Relaxed structures from a DFT study of EtCpH adsorbed on bare Cu(111)

They can include metastable forms and reference structures, such as a clean host or a free molecule. Learned potentials proposed many of the starting structures, and made any amorphous part.

A slab (C7Cu64H10), relaxed in r2SCAN+rVV10 with the first 32 atoms held:
81
Lattice="10.07 0 0 -5.035 8.7209 0 0 0 27" pbc="T T F"
Cu 0 1.454 5
Cu 2.518 1.454 5
Cu 5.035 1.454 5
Cu 7.553 1.454 5
Cu -1.259 3.634 5
Cu 1.259 3.634 5
Cu 3.776 3.634 5
Cu 6.294 3.634 5
Cu -2.518 5.814 5
Cu 0 5.814 5
Cu 2.518 5.814 5
Cu 5.035 5.814 5
Cu -3.776 7.994 5
Cu -1.259 7.994 5
Cu 1.259 7.994 5
Cu 3.776 7.994 5
Cu 1.259 0.727 7.056
Cu 3.776 0.727 7.056
Cu 6.294 0.727 7.056
Cu 8.811 0.727 7.056
Cu 0 2.907 7.056
Cu 2.518 2.907 7.056
Cu 5.035 2.907 7.056
Cu 7.553 2.907 7.056
Cu -1.259 5.087 7.056
Cu 1.259 5.087 7.056
Cu 3.776 5.087 7.056
Cu 6.294 5.087 7.056
Cu -2.518 7.267 7.056
Cu 0 7.267 7.056
Cu 2.518 7.267 7.056
Cu 5.035 7.267 7.056
Cu 2.482 0.026 9.084
Cu 5.017 0.009 9.125
Cu 7.497 0.023 9.149
Cu 10.038 0.023 9.08
Cu 1.222 2.204 9.087
Cu 3.739 2.201 9.086
Cu 6.265 2.197 9.106
Cu 8.767 2.198 9.109
Cu -0.033 4.38 9.087
Cu 2.479 4.384 9.09
Cu 4.996 4.379 9.086
Cu 7.516 4.384 9.095
Cu -1.295 6.561 9.091
Cu 1.221 6.584 9.127
Cu 3.739 6.558 9.083
Cu 6.257 6.563 9.093
Cu -0.032 1.48 11.11
Cu 2.465 1.483 11.121
Cu 4.968 1.498 11.097
Cu -1.302 3.673 11.12
Cu 1.214 3.66 11.123
Cu 3.726 3.664 11.128
Cu 6.241 3.681 11.113
Cu -2.569 5.842 11.135
Cu -0.063 5.826 11.106
Cu 2.479 5.828 11.113
Cu 4.996 5.833 11.121
Cu -3.816 8.021 11.126
Cu -1.336 8.011 11.098
Cu 3.773 8.005 11.08
Cu 7.516 1.51 11.18
Cu 1.216 8.009 11.312
H 4.813 0.22 13.439
C 5.895 0.153 13.446
H 3.814 7.606 13.414
C 1.592 7.698 13.506
H -0.059 1.443 13.596
H -1.455 3.549 13.629
H 1.162 6.714 13.637
C 6.78 1.286 13.702
H 6.45 2.316 13.734
C 8.03 0.831 14.001
C 2.98 8.052 13.977
C -0.829 1.61 14.371
C -1.06 3.101 14.549
H -0.124 3.611 14.78
H 3.1 7.678 15.007
H -0.399 1.174 15.282
H -1.773 3.301 15.351

A slab (C7Cu64H10), relaxed in r2SCAN+rVV10 with the first 32 atoms held:
81
Lattice="10.07 0 0 -5.035 8.7209 0 0 0 27" pbc="T T F"
Cu 0 1.454 5
Cu 2.518 1.454 5
Cu 5.035 1.454 5
Cu 7.553 1.454 5
Cu -1.259 3.634 5
Cu 1.259 3.634 5
Cu 3.776 3.634 5
Cu 6.294 3.634 5
Cu -2.518 5.814 5
Cu 0 5.814 5
Cu 2.518 5.814 5
Cu 5.035 5.814 5
Cu -3.776 7.994 5
Cu -1.259 7.994 5
Cu 1.259 7.994 5
Cu 3.776 7.994 5
Cu 1.259 0.727 7.056
Cu 3.776 0.727 7.056
Cu 6.294 0.727 7.056
Cu 8.811 0.727 7.056
Cu 0 2.907 7.056
Cu 2.518 2.907 7.056
Cu 5.035 2.907 7.056
Cu 7.553 2.907 7.056
Cu -1.259 5.087 7.056
Cu 1.259 5.087 7.056
Cu 3.776 5.087 7.056
Cu 6.294 5.087 7.056
Cu -2.518 7.267 7.056
Cu 0 7.267 7.056
Cu 2.518 7.267 7.056
Cu 5.035 7.267 7.056
Cu 2.481 0.017 9.08
Cu 4.997 0.021 9.093
Cu 7.514 0.02 9.095
Cu 10.032 0.03 9.109
Cu 1.21 2.217 9.149
Cu 3.743 2.204 9.083
Cu 6.258 2.205 9.086
Cu 8.783 2.197 9.107
Cu -0.018 4.373 9.124
Cu 2.46 4.372 9.127
Cu 4.995 4.382 9.09
Cu 7.515 4.382 9.087
Cu -1.3 6.559 9.084
Cu 1.223 6.563 9.091
Cu 3.743 6.559 9.087
Cu 6.254 6.561 9.087
Cu 2.506 1.452 11.08
Cu 4.998 1.479 11.122
Cu 7.485 1.476 11.112
Cu -1.332 3.671 11.097
Cu 3.743 3.661 11.113
Cu 6.241 3.663 11.128
Cu -2.57 5.846 11.121
Cu 4.989 5.84 11.123
Cu -0.054 5.876 11.096
Cu 2.475 5.863 11.107
Cu -3.815 8.009 11.109
Cu -1.302 8.017 11.126
Cu 1.209 8.026 11.136
Cu 3.72 8.012 11.12
Cu -0.067 1.457 11.183
Cu 1.221 3.667 11.309
H 2.887 1.688 13.429
C 0.246 3.52 13.434
H -0.385 4.402 13.42
C 1.631 3.523 13.505
H 2.235 4.41 13.64
H -3.717 8.065 13.602
H 3.831 8.143 13.643
H 8.774 1.905 13.722
C -0.247 2.169 13.693
C 0.799 1.352 14.002
C 2.064 2.16 13.984
C -4.26 8.635 14.377
C 4.421 8.05 14.563
H 4.477 6.988 14.803
H 2.434 2.26 15.017
H -3.66 8.501 15.286
H 3.877 8.559 15.362

A slab (C7Cu64H10), relaxed in r2SCAN+rVV10 with the first 32 atoms held:
81
Lattice="10.07 0 0 -5.035 8.7209 0 0 0 27" pbc="T T F"
Cu 0 1.454 5
Cu 2.518 1.454 5
Cu 5.035 1.454 5
Cu 7.553 1.454 5
Cu -1.259 3.634 5
Cu 1.259 3.634 5
Cu 3.776 3.634 5
Cu 6.294 3.634 5
Cu -2.518 5.814 5
Cu 0 5.814 5
Cu 2.518 5.814 5
Cu 5.035 5.814 5
Cu -3.776 7.994 5
Cu -1.259 7.994 5
Cu 1.259 7.994 5
Cu 3.776 7.994 5
Cu 1.259 0.727 7.056
Cu 3.776 0.727 7.056
Cu 6.294 0.727 7.056
Cu 8.811 0.727 7.056
Cu 0 2.907 7.056
Cu 2.518 2.907 7.056
Cu 5.035 2.907 7.056
Cu 7.553 2.907 7.056
Cu -1.259 5.087 7.056
Cu 1.259 5.087 7.056
Cu 3.776 5.087 7.056
Cu 6.294 5.087 7.056
Cu -2.518 7.267 7.056
Cu 0 7.267 7.056
Cu 2.518 7.267 7.056
Cu 5.035 7.267 7.056
Cu 2.477 0.016 9.084
Cu 4.994 0.02 9.088
Cu 7.52 0.018 9.085
Cu 10.036 0.019 9.085
Cu 1.22 2.213 9.108
Cu 3.739 2.199 9.09
Cu 6.256 2.202 9.095
Cu 8.773 2.196 9.082
Cu 2.469 4.378 9.108
Cu 4.997 4.385 9.087
Cu 7.512 4.384 9.082
Cu -1.277 6.548 9.127
Cu 1.203 6.555 9.12
Cu 3.737 6.561 9.091
Cu 6.259 6.562 9.089
Cu -0.028 4.396 9.151
Cu -0.061 1.466 11.105
Cu 2.477 1.466 11.115
Cu 4.984 1.482 11.134
Cu 7.495 1.476 11.127
Cu -1.346 3.633 11.079
Cu 3.746 3.654 11.108
Cu 6.232 3.658 11.124
Cu -2.581 5.838 11.114
Cu 4.99 5.841 11.129
Cu 2.488 5.852 11.101
Cu -3.827 8.018 11.122
Cu -1.314 8.04 11.109
Cu 3.732 8.025 11.121
Cu 1.213 8.056 11.091
Cu 1.226 3.631 11.194
Cu -0.059 5.844 11.302
H -1.739 3.968 13.441
C 1.022 5.622 13.405
H 1.709 6.463 13.393
C -0.362 5.716 13.486
H -0.299 1.523 13.565
H -0.898 6.642 13.647
H 2.224 1.445 13.651
H 2.46 3.914 13.693
C 1.43 4.244 13.662
C 0.334 3.495 13.978
C -0.875 4.385 13.977
C 0.266 2.058 14.351
C 1.613 1.388 14.559
H 1.484 0.33 14.794
H -1.216 4.51 15.018
H -0.358 1.96 15.248
H 2.171 1.859 15.371

A slab (C7Cu64H10), relaxed in rev-vdW-DF2 with the first 32 atoms held:
81
Lattice="10.204 0 0 -5.102 8.8369 0 0 0 27.3591" pbc="T T F"
Cu 0 1.473 5.066
Cu 2.551 1.473 5.066
Cu 5.102 1.473 5.066
Cu 7.653 1.473 5.066
Cu -1.276 3.682 5.066
Cu 1.276 3.682 5.066
Cu 3.826 3.682 5.066
Cu 6.378 3.682 5.066
Cu -2.551 5.891 5.066
Cu 0 5.891 5.066
Cu 2.551 5.891 5.066
Cu 5.102 5.891 5.066
Cu -3.826 8.1 5.066
Cu -1.276 8.1 5.066
Cu 1.276 8.1 5.066
Cu 3.826 8.1 5.066
Cu 1.276 0.737 7.15
Cu 3.826 0.737 7.15
Cu 6.378 0.737 7.15
Cu 8.928 0.737 7.15
Cu 0 2.946 7.15
Cu 2.551 2.946 7.15
Cu 5.102 2.946 7.15
Cu 7.653 2.946 7.15
Cu -1.276 5.155 7.15
Cu 1.276 5.155 7.15
Cu 3.826 5.155 7.15
Cu 6.378 5.155 7.15
Cu -2.551 7.364 7.15
Cu 0 7.364 7.15
Cu 2.552 7.364 7.15
Cu 5.102 7.364 7.15
Cu 2.512 0.017 9.204
Cu 5.065 0.019 9.208
Cu 7.622 0.018 9.205
Cu 10.171 0.019 9.208
Cu 1.239 2.235 9.216
Cu 3.792 2.228 9.21
Cu 6.343 2.229 9.215
Cu 8.894 2.224 9.202
Cu 2.512 4.436 9.214
Cu 5.067 4.441 9.209
Cu 7.616 4.441 9.203
Cu -1.292 6.636 9.246
Cu 1.22 6.64 9.242
Cu 3.793 6.65 9.207
Cu 6.344 6.65 9.209
Cu -0.03 4.46 9.261
Cu -1.346 3.682 11.229
Cu 2.527 5.92 11.24
Cu 1.235 8.151 11.242
Cu -0.048 1.49 11.264
Cu 2.511 1.493 11.267
Cu 5.058 1.5 11.281
Cu 7.607 1.494 11.278
Cu 1.249 3.688 11.29
Cu 3.796 3.703 11.263
Cu 6.324 3.704 11.274
Cu -2.612 5.912 11.258
Cu 5.06 5.917 11.279
Cu -3.872 8.126 11.274
Cu 3.787 8.128 11.274
Cu -1.328 8.15 11.253
Cu -0.059 5.917 11.473
H -1.61 3.841 13.609
C -0.559 5.801 13.739
C 0.82 5.936 13.72
H 1.364 6.881 13.672
H -1.266 6.628 13.806
H 0.126 1.684 13.88
H 2.637 1.956 13.931
C 1.438 4.647 14.027
H 2.514 4.48 14.061
C -0.875 4.404 14.218
C 0.467 3.729 14.311
C 0.616 2.291 14.673
C 2.054 1.819 14.858
H 2.082 0.749 15.109
H -1.33 4.473 15.228
H 0.022 2.089 15.585
H 2.56 2.376 15.661

A slab (C7Cu64H10), relaxed in vdW-DF2 with the first 32 atoms held:
81
Lattice="10.6168 0 0 -5.3084 9.1944 0 0 0 28.4661" pbc="T T F"
Cu 0 1.533 5.271
Cu 2.655 1.533 5.271
Cu 5.308 1.533 5.271
Cu 7.963 1.533 5.271
Cu -1.327 3.831 5.271
Cu 1.327 3.831 5.271
Cu 3.981 3.831 5.271
Cu 6.636 3.831 5.271
Cu -2.655 6.13 5.271
Cu 0 6.13 5.271
Cu 2.655 6.13 5.271
Cu 5.308 6.13 5.271
Cu -3.981 8.428 5.271
Cu -1.327 8.428 5.271
Cu 1.327 8.428 5.271
Cu 3.981 8.428 5.271
Cu 1.327 0.766 7.439
Cu 3.981 0.766 7.439
Cu 6.636 0.766 7.439
Cu 9.289 0.766 7.439
Cu 0 3.065 7.439
Cu 2.655 3.065 7.439
Cu 5.308 3.065 7.439
Cu 7.963 3.065 7.439
Cu -1.327 5.363 7.439
Cu 1.327 5.363 7.439
Cu 3.981 5.363 7.439
Cu 6.636 5.363 7.439
Cu -2.655 7.662 7.439
Cu 0 7.662 7.439
Cu 2.655 7.662 7.439
Cu 5.308 7.662 7.439
Cu 2.63 0.013 9.584
Cu 5.284 0.015 9.587
Cu 7.94 0.014 9.586
Cu 10.594 0.013 9.586
Cu 1.303 2.313 9.588
Cu 3.959 2.312 9.586
Cu 6.612 2.313 9.588
Cu 9.265 2.31 9.581
Cu -0.021 4.617 9.599
Cu 2.63 4.61 9.587
Cu 5.285 4.613 9.586
Cu 7.936 4.613 9.582
Cu -1.348 6.909 9.594
Cu 1.299 6.91 9.593
Cu 3.961 6.912 9.584
Cu 6.612 6.911 9.586
Cu -0.028 1.542 11.733
Cu 2.634 1.544 11.736
Cu 5.285 1.549 11.747
Cu 7.938 1.547 11.744
Cu -1.361 3.84 11.716
Cu 1.31 3.84 11.742
Cu 3.963 3.846 11.737
Cu 6.609 3.847 11.745
Cu -2.683 6.145 11.736
Cu 2.64 6.149 11.721
Cu 5.286 6.145 11.747
Cu -4.005 8.443 11.743
Cu -1.353 8.449 11.74
Cu 3.959 8.444 11.744
Cu 1.305 8.452 11.734
Cu -0.027 6.152 11.77
H -1.442 4.125 14.497
H 0.028 1.72 14.611
H 2.561 1.769 14.623
H 1.671 6.795 14.848
C 1.053 5.917 14.979
H -0.967 6.748 15.037
H 2.626 4.296 15.064
C 1.575 4.547 15.102
C -0.301 5.898 15.069
C 0.546 3.675 15.281
C -0.753 4.469 15.283
C 0.577 2.179 15.448
C 1.984 1.559 15.528
H 1.918 0.473 15.633
H -1.296 4.35 16.23
H 0.004 1.907 16.344
H 2.542 1.952 16.382

The free adsorbate (C7H10), relaxed in rev-vdW-DF2:
17
C7H10
C -1.915 -0.035 -1.516
C -1.347 -0.623 -0.227
C 0.003 -0.106 0.152
C 0.78 0.807 -0.484
C 2.024 1.002 0.259
C 2.024 0.212 1.355
C 0.739 -0.563 1.386
H -2.021 1.057 -1.439
H -1.258 -0.249 -2.372
H -2.905 -0.457 -1.737
H -1.299 -1.725 -0.315
H -2.051 -0.438 0.605
H 0.53 1.326 -1.409
H 2.82 1.683 -0.041
H 2.806 0.13 2.106
H 0.156 -0.366 2.304
H 0.914 -1.655 1.372

The free adsorbate (C7H10), relaxed in vdW-DF2:
17
C7H10
C -1.935 -0.035 -1.529
C -1.352 -0.626 -0.232
C 0.008 -0.102 0.149
C 0.788 0.809 -0.483
C 2.041 1.004 0.267
C 2.039 0.215 1.364
C 0.743 -0.568 1.398
H -2.047 1.048 -1.452
H -1.287 -0.247 -2.383
H -2.917 -0.462 -1.738
H -1.301 -1.719 -0.324
H -2.051 -0.442 0.595
H 0.549 1.327 -1.401
H 2.829 1.681 -0.032
H 2.815 0.134 2.11
H 0.163 -0.366 2.308
H 0.917 -1.652 1.384
